Relaxed structures: CsRb3H4Po4

In CsRb3H4Po4, every Cs atom was replaced by Na or K. Each began in the structure of CsRb3H4Po4, and the atoms and the lattice relaxed within its symmetry.

CsRb3H4Po4 (Imm2), relaxed in PBEsol (our DFT code):
{"group": "Imm2", "cell": {"a": 6.038, "b": 12.786, "c": 10.37}, "sites": [["Cs", "2a", 0, 0, 0.0049], ["H", "4c", 0.0641, 0, 0.3032], ["H", "4c", 0.0641, 0.5, 0.2969], ["Po", "4d", 0, 0.125, 0.6638], ["Po", "4d", 0, 0.375, 0.6787], ["Rb", "2b", 0, 0.5, 0.0072], ["Rb", "4d", 0, 0.2513, 0.3354]]}

CsRb3H4Po4 (Imm2), relaxed in GAM (VASP):
{"group": "Imm2", "cell": {"a": 6.303, "b": 13.474, "c": 10.774}, "sites": [["Cs", "2a", 0, 0, 0.0046], ["H", "4c", 0.0591, 0, 0.3054], ["H", "4c", 0.0591, 0.5, 0.2995], ["Po", "4d", 0, 0.128, 0.6628], ["Po", "4d", 0, 0.3711, 0.6764], ["Rb", "2b", 0, 0.5, 0.0061], ["Rb", "4d", 0, 0.2506, 0.3347]]}

CsRb3H4Po4 (Imm2), relaxed in HISS (our DFT code):
{"group": "Imm2", "cell": {"a": 6.157, "b": 13.182, "c": 10.537}, "sites": [["Cs", "2a", 0, 0, 0.0028], ["H", "4c", 0.0607, 0.5, 0.3004], ["H", "4c", 0.0607, 0, 0.3061], ["Po", "4d", 0, 0.1131, 0.66], ["Po", "4d", 0, 0.3868, 0.6787], ["Rb", "2b", 0, 0.5, 0.0066], ["Rb", "4d", 0, 0.2491, 0.3343]]}

CsRb3H4Po4 (Imm2), relaxed in HSE06 (our DFT code):
{"group": "Imm2", "cell": {"a": 6.176, "b": 13.181, "c": 10.593}, "sites": [["Cs", "2a", 0, 0, 0.0026], ["H", "4c", 0.061, 0.5, 0.2998], ["H", "4c", 0.061, 0, 0.3065], ["Po", "4d", 0, 0.1141, 0.6589], ["Po", "4d", 0, 0.3859, 0.6803], ["Rb", "2b", 0, 0.5, 0.0065], ["Rb", "4d", 0, 0.2491, 0.3342]]}

CsRb3H4Po4 (Imm2), relaxed in LDA (CP2K):
{"group": "Imm2", "cell": {"a": 5.969, "b": 12.769, "c": 10.078}, "sites": [["Cs", "2a", 0, 0, 0.0052], ["H", "4c", 0.0645, 0, 0.3106], ["H", "4c", 0.0646, 0.5, 0.2995], ["Po", "4d", 0, 0.1252, 0.6597], ["Po", "4d", 0, 0.3746, 0.6772], ["Rb", "2b", 0, 0.5, 0.008], ["Rb", "4d", 0, 0.2527, 0.3306]]}

Rb3NaH4Po4 (Imm2), relaxed in r2SCAN (our DFT code):
{"group": "Imm2", "cell": {"a": 5.944, "b": 13.154, "c": 9.937}, "sites": [["H", "4c", 0.0631, 0.5, 0.3079], ["H", "4c", 0.0632, 0, 0.3024], ["Na", "2a", 0, 0, 0.0005], ["Po", "4d", 0, 0.1159, 0.6934], ["Po", "4d", 0, 0.3849, 0.6473], ["Rb", "2b", 0, 0.5, 0.0082], ["Rb", "4d", 0, 0.2428, 0.3288]]}

Rb3NaH4Po4 (Imm2), relaxed in HISS (our DFT code):
{"group": "Imm2", "cell": {"a": 5.933, "b": 13.222, "c": 9.933}, "sites": [["H", "4c", 0.063, 0.5, 0.6924], ["H", "4c", 0.063, 0, 0.7003], ["Na", "2a", 0, 0, 0.9988], ["Po", "4d", 0, 0.1126, 0.3093], ["Po", "4d", 0, 0.3878, 0.3491], ["Rb", "2b", 0, 0.5, 0.9921], ["Rb", "4d", 0, 0.2449, 0.6694]]}

Rb3NaH4Po4 (Imm2), relaxed in HSE06 (our DFT code):
{"group": "Imm2", "cell": {"a": 5.951, "b": 13.192, "c": 9.986}, "sites": [["H", "4c", 0.0633, 0.5, 0.3075], ["H", "4c", 0.0633, 0, 0.2991], ["Na", "2a", 0, 0, 0.0007], ["Po", "4d", 0, 0.1139, 0.693], ["Po", "4d", 0, 0.3866, 0.6496], ["Rb", "2b", 0, 0.5, 0.0084], ["Rb", "4d", 0, 0.2441, 0.3305]]}

Rb3NaH4Po4 (Imm2), relaxed in LDA (CP2K):
{"group": "Imm2", "cell": {"a": 5.817, "b": 12.758, "c": 9.53}, "sites": [["H", "4c", 0.0663, 0.5, 0.3038], ["H", "4c", 0.0663, 0, 0.3066], ["Na", "2a", 0, 0, 0.0049], ["Po", "4d", 0, 0.1238, 0.6886], ["Po", "4d", 0, 0.3775, 0.6513], ["Rb", "2b", 0, 0.5, 0.0113], ["Rb", "4d", 0, 0.241, 0.3258]]}

KRb3H4Po4 (Imm2), relaxed in GAM (VASP):
{"group": "Imm2", "cell": {"a": 6.209, "b": 13.445, "c": 10.441}, "sites": [["H", "4c", 0.06, 0.5, 0.3036], ["H", "4c", 0.06, 0, 0.2986], ["K", "2a", 0, 0, 0.0082], ["Po", "4d", 0, 0.1219, 0.6759], ["Po", "4d", 0, 0.3785, 0.6643], ["Rb", "2b", 0, 0.5, 0.0079], ["Rb", "4d", 0, 0.2486, 0.3338]]}

KRb3H4Po4 (Imm2), relaxed in r2SCAN (our DFT code):
{"group": "Imm2", "cell": {"a": 6.054, "b": 12.99, "c": 10.173}, "sites": [["H", "4c", 0.0621, 0.5, 0.3068], ["H", "4c", 0.0621, 0, 0.3012], ["K", "2a", 0, 0, 0.0074], ["Po", "4d", 0, 0.124, 0.675], ["Po", "4d", 0, 0.3764, 0.663], ["Rb", "2b", 0, 0.5, 0.0069], ["Rb", "4d", 0, 0.2482, 0.3311]]}

KRb3H4Po4 (Imm2), relaxed in HISS (our DFT code):
{"group": "Imm2", "cell": {"a": 6.042, "b": 13.234, "c": 10.199}, "sites": [["H", "4c", 0.0618, 0.5, 0.3054], ["H", "4c", 0.0618, 0, 0.3006], ["K", "2a", 0, 0, 0.0072], ["Po", "4d", 0, 0.1126, 0.676], ["Po", "4d", 0, 0.3876, 0.6623], ["Rb", "2b", 0, 0.5, 0.0059], ["Rb", "4d", 0, 0.2494, 0.3333]]}

KRb3H4Po4 (Imm2), relaxed in HSE06 (our DFT code):
{"group": "Imm2", "cell": {"a": 6.06, "b": 13.258, "c": 10.241}, "sites": [["H", "4c", 0.0621, 0.5, 0.3044], ["H", "4c", 0.0621, 0, 0.3001], ["K", "2a", 0, 0, 0.0074], ["Po", "4d", 0, 0.1131, 0.6772], ["Po", "4d", 0, 0.387, 0.662], ["Rb", "2b", 0, 0.5, 0.0059], ["Rb", "4d", 0, 0.2494, 0.3338]]}

KRb3H4Po4 (Imm2), relaxed in LDA (CP2K):
{"group": "Imm2", "cell": {"a": 5.905, "b": 12.779, "c": 9.704}, "sites": [["H", "4c", 0.0654, 0.5, 0.3052], ["H", "4c", 0.0654, 0, 0.2989], ["K", "2a", 0, 0, 0.0129], ["Po", "4d", 0, 0.1243, 0.677], ["Po", "4d", 0, 0.3762, 0.6627], ["Rb", "2b", 0, 0.5, 0.0111], ["Rb", "4d", 0, 0.2472, 0.3283]]}
